Relaxed structures from a DFT study of Sn on Si's site at the Si core of the basal 90° Shockley partial in SiC (P63mc)

They can include metastable forms and reference structures, such as a clean host or a free molecule. Learned potentials proposed many of the starting structures, and made any amorphous part.

The defect in the dipole's cell (C448Si447Sn, charge +2), relaxed in r2SCAN:
896
Lattice="19.5527 -20.1928 -1.5565 17.7566 20.1928 1.5522 0 0 12.3107" pbc="T T T"
Si 8.974 -2.384 -0.184
C 8.889 -5.501 -0.062
C 26.437 -2.764 -0.073
C 17.582 -17.962 -0.011
Si 19.378 -17.338 -0.007
C 19.457 -15.448 -0.009
Si 15.949 -14.782 -0.009
Si 21.247 -14.823 -0.01
C 15.973 -12.898 -0.01
C 21.283 -12.923 -0.013
Si 14.21 -12.265 -0.011
Si 19.514 -12.287 -0.011
Si 24.853 -12.315 -0.019
C 14.204 -10.396 -0.012
C 19.518 -10.397 -0.011
C 24.863 -10.402 -0.014
Si 12.429 -9.783 -0.013
Si 17.741 -9.764 -0.01
Si 23.079 -9.766 -0.012
Si 28.432 -9.768 -0.015
C 12.41 -7.912 -0.018
C 17.716 -7.873 -0.01
C 23.066 -7.857 -0.009
C 28.441 -7.834 -0.01
Si 8.882 -7.348 -0.035
Si 14.169 -7.279 -0.011
Si 19.484 -7.244 -0.009
Si 24.844 -7.221 -0.01
Si 30.238 -7.221 -0.02
C 14.127 -5.403 -0.008
C 19.429 -5.353 -0.007
C 24.805 -5.315 -0.008
C 30.268 -5.305 -0.028
Si 10.643 -4.884 -0.018
Si 5.409 -4.811 -0.02
Si 15.87 -4.747 -0.006
Si 21.191 -4.714 -0.009
Si 26.585 -4.666 -0.005
Si 32.092 -4.699 -0.016
C 10.652 -3.054 -0.008
C 5.491 -2.925 -0.018
C 15.772 -2.856 0.002
C 21.078 -2.815 -0.012
C 32.2 -2.788 -0.031
Si 13.986 -2.253 0.004
Si 3.792 -2.238 0.012
Si 19.257 -2.201 -0.005
Si 24.6 -2.148 -0.019
Si 30.431 -2.124 -0.038
C 13.786 -0.365 0.029
C 19.058 -0.314 -0.001
C 36.006 -0.303 -0.003
C 4.055 -0.345 0.072
Si 5.935 0.244 0.124
Si 11.991 0.23 0.072
Si 27.202 0.601 0.346
Si 9.406 0.205 1.202
C 8.072 -3.026 1.363
Si 25.07 0.526 1.42
C 8.969 2.095 1.414
C 20.233 -17.979 1.535
C 22.121 -15.466 1.53
C 16.81 -15.428 1.529
Si 23.923 -14.853 1.523
Si 18.591 -14.804 1.529
C 13.328 -12.874 1.529
C 18.624 -12.911 1.528
C 23.953 -12.942 1.522
Si 16.86 -12.275 1.528
Si 22.178 -12.299 1.526
C 11.549 -10.404 1.527
C 16.859 -10.395 1.528
C 22.187 -10.4 1.527
C 27.539 -10.413 1.522
Si 9.772 -9.8 1.524
Si 15.084 -9.771 1.528
Si 20.405 -9.766 1.529
Si 25.76 -9.762 1.525
C 9.764 -7.939 1.512
C 15.06 -7.89 1.526
C 20.384 -7.866 1.53
C 25.759 -7.836 1.529
Si 11.528 -7.32 1.526
Si 16.82 -7.255 1.53
Si 22.158 -7.236 1.53
Si 27.546 -7.19 1.533
C 6.256 -5.454 1.516
C 11.507 -5.461 1.53
C 16.768 -5.37 1.532
C 22.108 -5.338 1.531
C 27.55 -5.245 1.543
Si 8.029 -4.874 1.458
Si 13.239 -4.784 1.53
Si 18.52 -4.728 1.532
Si 23.878 -4.697 1.532
Si 29.419 -4.68 1.531
C 2.89 -2.87 1.542
C 13.166 -2.894 1.542
C 18.409 -2.833 1.535
C 23.765 -2.793 1.532
C 29.64 -2.804 1.528
Si 6.373 -2.357 1.527
Si 11.395 -2.309 1.527
Si 16.606 -2.217 1.543
Si 21.926 -2.185 1.532
Si 33.134 -2.18 1.529
C 21.7 -0.297 1.529
C 33.359 -0.281 1.511
Si 19.892 0.329 1.54
Si 35.172 0.342 1.532
Si 29.984 0.45 1.523
C 19.729 2.22 1.542
Si 5.185 2.796 1.545
Si 10.754 2.757 1.516
Si 16.154 2.822 1.547
Si 21.467 2.869 1.541
Si 31.88 2.921 1.545
C 5.25 4.696 1.536
C 10.689 4.659 1.531
C 16.07 4.712 1.543
C 21.399 4.75 1.545
C 31.931 4.795 1.544
Si 7.058 5.305 1.509
Si 12.47 5.314 1.54
Si 17.838 5.356 1.543
Si 28.429 5.474 1.549
C 7.077 7.227 1.527
C 12.445 7.225 1.541
C 17.8 7.251 1.544
C 23.12 7.285 1.547
C 28.427 7.331 1.543
Si 10.655 7.85 1.538
Si 16.013 7.869 1.543
Si 21.341 7.891 1.545
Si 26.651 7.926 1.548
C 10.658 9.77 1.541
C 16.008 9.764 1.544
C 21.329 9.766 1.543
C 26.643 9.782 1.538
Si 14.23 10.399 1.544
Si 19.558 10.397 1.544
Si 24.866 10.389 1.54
C 14.252 12.308 1.546
C 19.572 12.288 1.545
C 24.865 12.254 1.536
Si 16.042 12.927 1.547
Si 21.348 12.9 1.543
C 16.097 14.824 1.549
C 21.39 14.782 1.544
Si 17.895 15.449 1.55
Sn 27.63 -2.112 1.586
C 11.156 -0.42 1.593
C 1.344 -0.317 1.552
C 16.395 -0.331 1.56
Si 3.155 0.304 1.569
Si 14.57 0.286 1.585
C 3.354 2.194 1.552
C 14.385 2.178 1.551
C 30.11 2.324 1.556
C 24.923 2.376 1.553
Si 26.665 3.016 1.601
C 26.666 4.859 1.573
Si 23.145 5.41 1.551
C 18.008 17.347 1.556
Si 16.263 17.992 1.552
C 28.22 -0.064 1.711
C 6.745 -0.522 1.759
C 8.277 -0.525 2.472
Si 8.808 -2.356 2.906
Si 8.881 -7.335 3.046
C 8.877 -5.477 3.02
Si 10.616 -4.828 3.05
C 24.406 -0.251 3.006
C 30.813 -0.241 3.028
Si 7.944 2.718 2.972
C 7.955 4.641 3.027
C 17.579 -17.962 3.069
Si 19.374 -17.337 3.072
C 19.454 -15.447 3.069
Si 15.956 -14.774 3.069
Si 21.245 -14.822 3.068
C 15.977 -12.894 3.068
C 21.282 -12.922 3.066
Si 14.211 -12.268 3.069
Si 19.512 -12.287 3.068
Si 24.855 -12.316 3.058
C 14.206 -10.399 3.068
C 19.518 -10.397 3.068
C 24.865 -10.403 3.064
Si 12.432 -9.788 3.065
Si 17.74 -9.765 3.068
Si 23.08 -9.766 3.066
Si 28.432 -9.767 3.063
C 12.416 -7.922 3.06
C 17.715 -7.874 3.069
C 23.066 -7.857 3.068
C 28.441 -7.833 3.072
Si 14.171 -7.28 3.064
Si 19.483 -7.245 3.069
Si 24.846 -7.22 3.069
Si 30.238 -7.221 3.078
C 14.13 -5.404 3.065
C 19.428 -5.354 3.072
C 24.808 -5.314 3.072
C 30.269 -5.304 3.09
Si 5.41 -4.816 3.066
Si 15.87 -4.745 3.071
Si 21.189 -4.715 3.071
Si 26.588 -4.665 3.102
Si 32.097 -4.704 3.078
C 5.496 -2.939 3.074
C 10.574 -2.934 3.057
C 15.768 -2.852 3.079
C 21.074 -2.818 3.073
C 32.215 -2.801 3.093
Si 3.787 -2.247 3.082
Si 13.977 -2.246 3.086
Si 19.256 -2.203 3.075
Si 24.628 -2.147 3.072
Si 30.459 -2.125 3.081
C 13.7 -0.365 3.141
C 3.972 -0.349 3.112
C 19.055 -0.316 3.076
C 36.003 -0.302 3.079
Si 5.767 0.241 3.148
Si 0.511 0.323 3.096
Si 17.247 0.313 3.088
Si 22.544 0.361 3.051
Si 32.579 0.377 3.065
C 6.069 2.131 3.068
C 11.664 2.12 3.087
C 17.074 2.204 3.083
C 22.358 2.246 3.081
C 32.717 2.264 3.08
Si 2.492 2.832 3.094
Si 13.454 2.783 3.091
Si 18.825 2.845 3.08
Si 24.07 2.936 3.1
Si 34.498 2.88 3.08
Si 29.292 3.023 3.092
C 13.379 4.681 3.081
C 18.744 4.73 3.082
C 24.034 4.802 3.099
C 29.305 4.865 3.084
Si 9.76 5.277 3.065
Si 15.158 5.335 3.083
Si 20.5 5.377 3.083
Si 25.781 5.459 3.106
Si 31.078 5.451 3.083
C 9.759 7.206 3.075
C 15.124 7.238 3.082
C 20.465 7.263 3.083
C 25.77 7.319 3.091
Si 7.978 7.858 3.07
Si 13.334 7.858 3.082
Si 18.683 7.879 3.082
Si 23.993 7.911 3.086
Si 29.312 7.93 3.083
C 13.333 9.765 3.083
C 18.673 9.766 3.082
C 23.983 9.773 3.08
Si 11.555 10.412 3.081
Si 16.899 10.398 3.083
Si 22.21 10.394 3.081
C 11.57 12.338 3.085
C 16.919 12.298 3.085
C 22.216 12.272 3.081
Si 13.368 12.945 3.084
Si 18.701 12.918 3.085
Si 23.99 12.872 3.074
C 18.754 14.808 3.087
C 13.414 14.851 3.086
Si 20.541 15.428 3.085
Si 15.228 15.464 3.088
C 15.338 17.366 3.09
Si 18.915 17.979 3.096
C 26.442 -2.764 3.219
Si 11.82 0.221 3.188
C 27.534 2.41 3.156
Si 27.877 0.619 3.436
Si 8.34 0.214 4.294
C 8.058 -3.005 4.497
Si 30.006 0.554 4.501
C 8.797 2.081 4.503
C 20.231 -17.978 4.61
C 22.12 -15.465 4.605
C 16.806 -15.432 4.608
Si 23.922 -14.851 4.598
Si 18.588 -14.806 4.608
C 13.323 -12.884 4.608
C 18.623 -12.912 4.607
C 23.953 -12.94 4.598
Si 16.858 -12.277 4.608
Si 22.178 -12.298 4.604
C 11.549 -10.405 4.604
C 16.858 -10.396 4.608
C 22.188 -10.398 4.606
C 27.538 -10.413 4.599
Si 9.773 -9.801 4.599
Si 15.084 -9.77 4.606
Si 20.406 -9.764 4.607
Si 25.759 -9.763 4.604
C 9.764 -7.941 4.584
C 15.059 -7.888 4.605
C 20.387 -7.864 4.608
C 25.757 -7.838 4.608
Si 11.527 -7.318 4.59
Si 16.82 -7.255 4.607
Si 22.162 -7.232 4.608
Si 27.543 -7.198 4.615
C 6.257 -5.46 4.598
C 11.505 -5.455 4.583
C 16.767 -5.37 4.61
C 22.113 -5.333 4.611
C 27.533 -5.264 4.63
Si 8.02 -4.865 4.557
Si 13.245 -4.795 4.604
Si 18.519 -4.728 4.611
Si 23.885 -4.684 4.611
Si 29.337 -4.624 4.606
C 2.893 -2.864 4.623
C 13.18 -2.916 4.614
C 18.407 -2.834 4.614
C 23.77 -2.774 4.62
C 29.333 -2.637 4.595
Si 11.413 -2.362 4.627
Si 6.377 -2.297 4.61
Si 16.606 -2.217 4.618
Si 21.928 -2.183 4.614
Si 33.147 -2.179 4.618
C 1.358 -0.317 4.644
C 16.408 -0.331 4.625
C 21.707 -0.296 4.589
C 33.366 -0.282 4.613
Si 14.595 0.288 4.641
Si 19.891 0.331 4.609
Si 35.171 0.342 4.621
Si 25.117 0.398 4.586
C 3.368 2.188 4.636
C 14.4 2.181 4.624
C 19.725 2.22 4.619
C 24.964 2.289 4.629
C 30.146 2.397 4.624
Si 10.685 2.684 4.599
Si 5.205 2.782 4.629
Si 16.162 2.826 4.622
Si 21.462 2.87 4.617
Si 31.905 2.95 4.621
C 10.656 4.619 4.611
C 5.257 4.686 4.616
C 16.074 4.714 4.62
C 21.397 4.751 4.622
C 31.943 4.814 4.621
Si 7.065 5.292 4.588
Si 12.453 5.294 4.617
Si 17.84 5.358 4.621
Si 23.14 5.421 4.627
Si 28.428 5.464 4.632
C 7.08 7.219 4.604
C 12.437 7.214 4.618
C 17.801 7.252 4.621
C 23.117 7.291 4.625
C 28.427 7.324 4.624
Si 10.653 7.85 4.615
Si 16.014 7.87 4.621
Si 21.339 7.893 4.622
Si 26.651 7.925 4.627
C 10.658 9.77 4.619
C 16.008 9.765 4.621
C 21.328 9.768 4.621
C 26.643 9.78 4.616
Si 14.231 10.401 4.621
Si 19.557 10.398 4.622
Si 24.867 10.391 4.618
C 14.252 12.31 4.623
C 19.571 12.287 4.623
C 24.866 12.258 4.612
Si 16.042 12.928 4.624
Si 21.346 12.9 4.621
C 16.097 14.825 4.627
C 21.389 14.78 4.622
Si 17.896 15.45 4.627
C 18.008 17.35 4.634
Si 16.262 17.993 4.633
Si 27.363 -2.086 4.693
C 6.594 -0.402 4.689
Si 3.183 0.299 4.67
Si 26.665 3.002 4.673
C 26.663 4.849 4.65
C 11.025 -0.533 4.837
C 26.9 -0.23 4.758
C 9.483 -0.553 5.514
Si 8.974 -2.384 5.971
C 17.578 -17.963 6.145
Si 19.376 -17.339 6.149
C 19.455 -15.449 6.147
Si 15.944 -14.788 6.145
Si 21.247 -14.824 6.146
C 15.97 -12.902 6.145
C 21.283 -12.923 6.144
Si 14.208 -12.268 6.145
Si 19.513 -12.287 6.145
Si 24.853 -12.315 6.136
C 14.203 -10.398 6.144
C 19.518 -10.397 6.145
C 24.864 -10.403 6.142
Si 12.429 -9.783 6.142
Si 17.741 -9.764 6.145
Si 23.082 -9.761 6.144
Si 28.434 -9.771 6.14
C 12.41 -7.913 6.137
C 17.716 -7.873 6.146
C 23.072 -7.849 6.146
C 28.443 -7.841 6.147
Si 8.882 -7.348 6.121
Si 14.168 -7.279 6.144
Si 19.484 -7.244 6.147
Si 24.854 -7.209 6.146
Si 30.235 -7.217 6.139
C 8.889 -5.501 6.093
C 14.127 -5.403 6.147
C 19.428 -5.353 6.149
C 30.26 -5.292 6.134
Si 10.643 -4.884 6.137
Si 5.41 -4.81 6.135
Si 15.869 -4.747 6.15
Si 21.189 -4.713 6.148
Si 32.084 -4.697 6.144
C 10.652 -3.054 6.147
C 5.492 -2.925 6.138
C 32.163 -2.786 6.139
Si 30.376 -2.122 6.124
C 24.275 -0.26 6.108
C 30.649 -0.222 6.084
Si 22.496 0.361 6.137
Si 32.515 0.378 6.129
C 11.691 2.122 6.143
Si 7.955 2.722 6.091
Si 24.067 2.94 6.15
C 7.959 4.644 6.126
Si 9.761 5.28 6.145
Si 7.978 7.858 6.146
C 24.824 -5.29 6.152
Si 26.615 -4.635 6.185
C 15.77 -2.856 6.157
C 21.07 -2.815 6.15
Si 13.985 -2.253 6.159
Si 3.793 -2.238 6.167
Si 19.253 -2.201 6.153
Si 24.639 -2.135 6.17
C 13.786 -0.365 6.184
C 4.055 -0.345 6.228
C 19.058 -0.314 6.155
C 36.006 -0.304 6.157
Si 11.991 0.23 6.227
Si 0.504 0.325 6.172
Si 17.239 0.312 6.168
C 6.1 2.14 6.185
C 17.071 2.204 6.164
C 22.353 2.248 6.155
C 32.702 2.26 6.158
C 27.519 2.364 6.219
Si 2.489 2.835 6.169
Si 13.466 2.795 6.154
Si 18.824 2.843 6.16
Si 34.491 2.875 6.16
Si 29.277 2.967 6.175
C 13.384 4.688 6.156
C 18.743 4.729 6.16
C 24.032 4.803 6.161
C 29.296 4.829 6.168
Si 15.161 5.338 6.157
Si 20.499 5.376 6.161
Si 31.068 5.437 6.161
Si 25.781 5.458 6.18
C 9.76 7.208 6.152
C 15.126 7.239 6.159
C 20.465 7.262 6.161
C 25.77 7.317 6.168
Si 13.335 7.856 6.156
Si 18.683 7.879 6.161
Si 23.992 7.911 6.163
Si 29.312 7.93 6.16
C 13.335 9.763 6.158
C 18.673 9.765 6.161
C 23.983 9.773 6.158
Si 11.557 10.407 6.16
Si 16.899 10.398 6.161
Si 22.21 10.393 6.159
C 11.576 12.325 6.165
C 16.919 12.298 6.163
C 22.217 12.271 6.158
Si 13.371 12.941 6.165
Si 18.701 12.918 6.162
Si 23.991 12.869 6.153
C 13.421 14.845 6.17
C 18.754 14.81 6.165
Si 20.541 15.431 6.164
Si 15.231 15.462 6.169
C 15.346 17.363 6.176
Si 18.917 17.979 6.177
C 26.561 -2.688 6.258
Si 5.935 0.244 6.28
Si 27.202 0.556 6.484
Si 9.406 0.205 7.358
C 8.072 -3.026 7.519
Si 8.029 -4.874 7.613
Si 25.056 0.539 7.591
C 8.969 2.095 7.569
C 20.233 -17.98 7.69
C 22.121 -15.467 7.686
C 16.806 -15.43 7.684
Si 23.922 -14.853 7.678
Si 18.588 -14.805 7.684
C 13.325 -12.879 7.684
C 18.622 -12.912 7.683
C 23.953 -12.942 7.677
Si 16.858 -12.277 7.683
Si 22.179 -12.298 7.681
C 11.549 -10.405 7.682
C 16.858 -10.397 7.683
C 22.189 -10.397 7.683
C 27.539 -10.414 7.678
Si 9.772 -9.8 7.679
Si 15.083 -9.772 7.683
Si 20.407 -9.764 7.684
Si 25.759 -9.763 7.68
C 9.764 -7.939 7.667
C 15.06 -7.891 7.682
C 20.387 -7.864 7.685
C 25.76 -7.837 7.684
Si 11.528 -7.32 7.682
Si 16.82 -7.255 7.685
Si 22.162 -7.232 7.685
Si 27.548 -7.202 7.688
C 6.256 -5.454 7.672
C 11.507 -5.461 7.685
C 16.767 -5.371 7.688
C 22.112 -5.334 7.687
C 27.555 -5.276 7.698
Si 13.239 -4.784 7.685
Si 18.518 -4.728 7.688
Si 23.883 -4.686 7.688
Si 29.382 -4.669 7.686
C 2.892 -2.87 7.698
C 13.166 -2.894 7.698
C 18.403 -2.834 7.691
C 23.768 -2.785 7.689
C 29.449 -2.762 7.686
Si 6.374 -2.357 7.682
Si 11.394 -2.309 7.682
Si 16.602 -2.217 7.698
Si 21.927 -2.183 7.688
Si 33.115 -2.181 7.685
Si 27.651 -2.113 7.746
C 11.156 -0.42 7.748
C 1.345 -0.317 7.708
C 16.393 -0.33 7.715
C 21.703 -0.295 7.685
C 33.346 -0.283 7.669
Si 3.156 0.303 7.725
Si 14.569 0.286 7.74
Si 19.891 0.33 7.695
Si 35.167 0.342 7.688
Si 29.936 0.411 7.665
C 3.355 2.194 7.708
C 14.384 2.178 7.706
C 19.729 2.22 7.698
C 30.088 2.293 7.71
C 24.922 2.38 7.708
Si 5.186 2.796 7.701
Si 10.754 2.757 7.671
Si 16.154 2.823 7.702
Si 21.467 2.871 7.697
Si 31.866 2.906 7.698
Si 26.667 3.007 7.75
C 5.25 4.696 7.692
C 10.689 4.659 7.687
C 16.07 4.712 7.699
C 21.398 4.751 7.701
C 31.922 4.784 7.699
C 26.667 4.851 7.726
Si 7.058 5.305 7.664
Si 12.47 5.314 7.695
Si 17.838 5.357 7.699
Si 23.144 5.41 7.706
Si 28.428 5.47 7.703
C 7.077 7.227 7.682
C 12.445 7.225 7.696
C 17.8 7.251 7.699
C 23.12 7.284 7.702
C 28.426 7.328 7.699
Si 10.655 7.849 7.694
Si 16.013 7.869 7.699
Si 21.341 7.891 7.7
Si 26.651 7.927 7.703
C 10.659 9.768 7.697
C 16.008 9.764 7.7
C 21.329 9.766 7.698
C 26.644 9.782 7.694
Si 14.231 10.398 7.7
Si 19.558 10.397 7.699
Si 24.866 10.389 7.696
C 14.253 12.307 7.703
C 19.573 12.287 7.7
C 24.865 12.254 7.691
Si 16.043 12.927 7.703
Si 21.348 12.9 7.698
C 16.098 14.823 7.706
C 21.39 14.782 7.699
Si 17.896 15.448 7.706
C 18.008 17.347 7.714
Si 16.263 17.992 7.712
C 28.156 -0.243 7.847
C 6.745 -0.522 7.915
C 8.277 -0.525 8.627
Si 8.808 -2.356 9.062
Si 7.944 2.718 9.127
C 17.577 -17.962 9.222
Si 19.374 -17.337 9.226
C 19.454 -15.447 9.223
Si 15.954 -14.775 9.224
Si 21.245 -14.822 9.222
C 15.976 -12.895 9.224
C 21.282 -12.922 9.22
Si 14.21 -12.269 9.224
Si 19.512 -12.287 9.222
Si 24.855 -12.317 9.213
C 14.206 -10.4 9.222
C 19.518 -10.397 9.222
C 24.865 -10.404 9.219
Si 12.432 -9.788 9.22
Si 17.74 -9.765 9.222
Si 23.082 -9.762 9.221
Si 28.433 -9.771 9.218
C 12.416 -7.923 9.215
C 17.715 -7.874 9.223
C 23.072 -7.849 9.223
C 28.443 -7.841 9.226
Si 8.881 -7.335 9.201
Si 14.17 -7.28 9.219
Si 19.483 -7.245 9.224
Si 24.854 -7.21 9.223
Si 30.235 -7.217 9.229
C 8.877 -5.477 9.176
C 14.13 -5.404 9.22
C 19.427 -5.354 9.226
C 24.826 -5.293 9.222
C 30.261 -5.293 9.238
Si 5.41 -4.816 9.221
Si 10.616 -4.828 9.205
Si 15.869 -4.745 9.227
Si 21.188 -4.715 9.224
Si 32.088 -4.704 9.229
Si 26.617 -4.638 9.222
C 5.497 -2.939 9.229
C 10.574 -2.934 9.212
C 15.767 -2.852 9.234
C 21.066 -2.819 9.221
C 32.177 -2.799 9.235
C 26.567 -2.691 9.203
Si 3.788 -2.247 9.237
Si 13.976 -2.246 9.242
Si 19.252 -2.202 9.228
Si 24.669 -2.136 9.196
Si 30.4 -2.133 9.228
C 19.053 -0.316 9.229
C 30.775 -0.252 9.179
C 36.002 -0.302 9.232
C 24.413 -0.245 9.163
Si 17.246 0.313 9.242
Si 22.541 0.364 9.209
Si 32.563 0.377 9.216
C 6.069 2.131 9.224
C 11.664 2.12 9.242
C 17.074 2.205 9.238
C 22.359 2.247 9.237
C 32.707 2.261 9.235
Si 2.493 2.832 9.249
Si 13.454 2.783 9.246
Si 18.825 2.846 9.235
Si 34.492 2.878 9.235
Si 29.284 3.008 9.244
C 7.955 4.641 9.182
C 13.379 4.681 9.236
C 18.744 4.73 9.237
C 29.301 4.852 9.238
Si 9.76 5.276 9.221
Si 15.158 5.335 9.238
Si 20.499 5.377 9.239
Si 31.073 5.445 9.238
C 9.759 7.205 9.231
C 15.124 7.238 9.238
C 20.465 7.263 9.238
C 25.77 7.318 9.244
Si 7.978 7.857 9.225
Si 13.334 7.857 9.237
Si 18.683 7.879 9.238
Si 23.993 7.911 9.241
Si 29.312 7.929 9.238
C 13.333 9.765 9.238
C 18.673 9.765 9.238
C 23.983 9.773 9.235
Si 11.554 10.412 9.236
Si 16.9 10.398 9.238
Si 22.21 10.394 9.237
C 11.57 12.339 9.24
C 16.92 12.297 9.24
C 22.217 12.272 9.236
Si 13.368 12.945 9.24
Si 18.701 12.917 9.24
Si 23.99 12.872 9.23
C 18.756 14.808 9.243
C 13.412 14.851 9.241
Si 20.542 15.428 9.241
Si 15.225 15.464 9.243
C 15.326 17.367 9.246
C 13.7 -0.365 9.296
C 3.973 -0.35 9.267
Si 5.768 0.241 9.303
Si 11.82 0.221 9.344
Si 0.511 0.323 9.25
C 27.529 2.378 9.299
Si 24.069 2.938 9.259
C 24.034 4.802 9.254
Si 25.781 5.459 9.259
Si 18.917 17.979 9.251
Si 27.851 0.579 9.565
Si 8.341 0.214 10.449
C 9.764 -7.941 10.74
Si 11.527 -7.318 10.745
C 11.505 -5.455 10.738
Si 8.02 -4.865 10.712
C 8.058 -3.005 10.652
C 23.772 -2.777 10.736
C 21.701 -0.297 10.741
Si 30.008 0.549 10.669
C 8.797 2.081 10.659
Si 7.065 5.292 10.744
C 20.231 -17.978 10.764
C 22.12 -15.465 10.76
C 16.808 -15.43 10.763
Si 23.922 -14.851 10.753
Si 18.59 -14.805 10.763
C 13.324 -12.881 10.763
C 18.623 -12.912 10.762
C 23.953 -12.94 10.753
Si 16.859 -12.275 10.763
Si 22.178 -12.298 10.758
C 11.549 -10.404 10.759
C 16.858 -10.395 10.762
C 22.188 -10.399 10.759
C 27.538 -10.414 10.755
Si 9.773 -9.801 10.754
Si 15.084 -9.769 10.761
Si 20.406 -9.764 10.761
Si 25.758 -9.763 10.757
C 15.059 -7.888 10.76
C 20.386 -7.864 10.762
C 25.757 -7.839 10.762
Si 16.82 -7.255 10.762
Si 22.161 -7.233 10.762
Si 27.543 -7.199 10.762
C 6.257 -5.46 10.753
C 16.767 -5.37 10.765
C 22.113 -5.333 10.762
C 27.532 -5.265 10.768
Si 13.245 -4.795 10.76
Si 18.519 -4.728 10.765
Si 23.885 -4.686 10.757
Si 29.337 -4.627 10.766
C 2.893 -2.864 10.777
C 13.18 -2.916 10.77
C 18.407 -2.834 10.768
C 29.334 -2.641 10.77
Si 11.414 -2.362 10.782
Si 6.378 -2.298 10.765
Si 16.606 -2.217 10.773
Si 21.929 -2.184 10.751
Si 33.146 -2.181 10.757
Si 27.366 -2.09 10.783
C 6.594 -0.402 10.845
C 1.359 -0.317 10.798
C 16.408 -0.331 10.78
C 33.359 -0.282 10.759
Si 3.183 0.299 10.824
Si 14.595 0.288 10.797
Si 19.888 0.33 10.762
Si 35.169 0.343 10.771
Si 25.116 0.399 10.751
C 3.368 2.188 10.791
C 14.4 2.181 10.779
C 19.725 2.22 10.773
C 24.963 2.289 10.786
C 30.136 2.389 10.78
Si 10.685 2.684 10.755
Si 5.205 2.782 10.784
Si 16.162 2.826 10.777
Si 21.462 2.87 10.774
Si 31.901 2.947 10.778
Si 26.665 2.999 10.822
C 10.656 4.618 10.766
C 5.257 4.686 10.772
C 16.074 4.714 10.776
C 21.397 4.751 10.777
C 26.663 4.847 10.798
C 31.94 4.811 10.776
Si 12.453 5.294 10.772
Si 17.84 5.358 10.776
Si 23.14 5.421 10.783
Si 28.428 5.462 10.786
C 7.08 7.219 10.76
C 12.437 7.214 10.774
C 17.801 7.251 10.777
C 23.117 7.291 10.78
C 28.427 7.323 10.778
Si 10.653 7.849 10.77
Si 16.015 7.869 10.776
Si 21.339 7.893 10.778
Si 26.651 7.924 10.781
C 10.658 9.768 10.773
C 16.009 9.765 10.777
C 21.328 9.768 10.776
C 26.643 9.779 10.771
Si 14.231 10.401 10.776
Si 19.557 10.397 10.777
Si 24.868 10.39 10.773
C 14.253 12.309 10.777
C 19.572 12.287 10.778
C 24.866 12.258 10.768
Si 16.043 12.927 10.778
Si 21.347 12.899 10.776
C 16.098 14.824 10.78
C 21.389 14.78 10.778
Si 17.896 15.449 10.782
C 18.008 17.35 10.787
Si 16.261 17.992 10.784
C 26.913 -0.229 10.926
C 11.025 -0.533 10.992
C 9.483 -0.553 11.669
C 30.666 -0.218 12.243
Si 7.955 2.722 12.247
C 24.261 -0.268 12.257
Si 0.504 0.325 12.325
Si 17.239 0.312 12.323
Si 22.492 0.356 12.288
Si 32.527 0.381 12.285
C 6.1 2.14 12.34
C 11.691 2.121 12.298
C 17.071 2.204 12.319
C 22.353 2.246 12.309
C 32.706 2.263 12.312
Si 2.49 2.835 12.324
Si 13.466 2.795 12.309
Si 18.824 2.843 12.316
Si 24.068 2.939 12.311
Si 34.494 2.877 12.315
Si 29.277 2.976 12.335
C 7.959 4.644 12.282
C 13.384 4.688 12.312
C 18.743 4.729 12.316
C 24.033 4.802 12.316
C 29.298 4.836 12.324
Si 9.761 5.28 12.3
Si 15.161 5.338 12.313
Si 20.5 5.376 12.317
Si 31.07 5.441 12.317
Si 25.782 5.456 12.334
C 9.76 7.208 12.308
C 15.126 7.239 12.314
C 20.465 7.262 12.316
C 25.771 7.316 12.322
Si 7.978 7.858 12.302
Si 13.335 7.856 12.312
Si 18.683 7.879 12.316
Si 23.993 7.91 12.318
Si 29.312 7.931 12.315
C 13.335 9.763 12.313
C 18.673 9.765 12.316
C 23.984 9.773 12.313
Si 11.557 10.406 12.313
Si 16.899 10.398 12.316
Si 22.21 10.393 12.314
C 11.576 12.325 12.315
C 16.919 12.298 12.318
C 22.217 12.271 12.314
Si 13.371 12.941 12.317
Si 18.701 12.918 12.317
Si 23.991 12.869 12.309
C 13.421 14.845 12.319
C 18.754 14.81 12.32
Si 20.541 15.43 12.319
Si 15.231 15.462 12.319
C 15.345 17.364 12.32
Si 18.917 17.979 12.331
C 27.516 2.394 12.368
